Relaxed structures: Pbcn Mo2C(101) on R-3m CuAlO2(01-12)

2 cells of Mo2C(101) on 5 of CuAlO2(01-12), with [010] along [01-1-1]; the film is strained by +0.8% and −2.7% in the plane and +1.2% along its normal. The learned potential PET-MAD placed the film on the substrate, for up to three pairs of terminations. DFT then relaxed up to 6 Å on each side of the interface, with the rest of the substrate held and the rest of the film rigid, and the same atoms of each slab alone.

The strained slab of Pbcn Mo2C(101) alone (28 C and 56 Mo atoms), relaxed in r2SCAN+rVV10:
84
Lattice="0 5.8806 0 -14.1716 0 0 0 0 25.6" pbc="T T F"
C -13.261 2.608 6.937
C -6.176 2.609 6.936
C -9.753 1.221 7.165
C -2.668 1.221 7.165
Mo -7.688 1.28 7.199
Mo -0.603 1.28 7.199
Mo -11.768 1.24 7.494
Mo -4.682 1.24 7.494
Mo -12.034 4.054 7.639
Mo -4.949 4.054 7.639
Mo -9.736 2.796 8.604
Mo -2.65 2.796 8.604
Mo -9.695 5.688 8.703
Mo -2.609 5.688 8.703
C -8.266 4.214 8.8
C -1.18 4.214 8.8
C -11.802 5.699 8.9
C -4.716 5.7 8.9
Mo -13.917 2.75 9.042
Mo -6.831 2.75 9.042
Mo -13.917 5.657 9.094
Mo -6.832 5.657 9.094
Mo -11.648 1.26 10.399
Mo -4.562 1.26 10.399
Mo -11.614 4.224 10.354
Mo -4.527 4.224 10.354
C -13.738 1.26 10.597
C -6.652 1.26 10.597
C -10.165 2.738 10.629
C -3.079 2.738 10.629
Mo -8.721 1.231 10.889
Mo -1.635 1.231 10.889
Mo -8.682 4.173 10.945
Mo -1.596 4.173 10.945
Mo -13.581 2.769 12.095
Mo -6.496 2.769 12.096
Mo -13.547 5.718 12.162
Mo -6.461 5.718 12.162
C -12.093 4.199 12.404
C -5.007 4.199 12.404
C -8.553 5.7 12.402
C -1.467 5.7 12.402
Mo -10.603 2.766 12.696
Mo -3.517 2.766 12.696
Mo -10.64 5.713 12.654
Mo -3.555 5.713 12.654
Mo -8.39 1.259 13.895
Mo -1.304 1.259 13.895
Mo -8.416 4.196 13.862
Mo -1.33 4.196 13.862
C -14.01 2.757 14.147
C -6.925 2.757 14.147
C -10.483 1.272 14.156
C -3.397 1.272 14.156
Mo -12.569 1.248 14.449
Mo -5.483 1.248 14.449
Mo -12.541 4.197 14.473
Mo -5.456 4.197 14.473
Mo -10.364 2.759 15.647
Mo -3.279 2.759 15.647
Mo -10.315 5.768 15.703
Mo -3.229 5.768 15.703
C -8.877 4.239 15.891
C -1.792 4.239 15.891
C -12.424 5.679 15.963
C -5.338 5.679 15.963
Mo -7.435 2.722 16.188
Mo -0.35 2.722 16.188
Mo -7.422 5.749 16.291
Mo -0.336 5.749 16.291
Mo -12.264 1.359 17.318
Mo -5.178 1.359 17.318
Mo -12.219 4.091 17.317
Mo -5.134 4.091 17.317
Mo -9.328 1.187 17.818
Mo -2.243 1.187 17.818
C -7.208 1.241 17.885
C -0.123 1.241 17.885
C -10.751 2.709 17.898
C -3.666 2.709 17.898
Mo -9.329 4.183 17.867
Mo -2.243 4.183 17.867
Mo -7.119 3.089 18.652
Mo -0.033 3.089 18.652
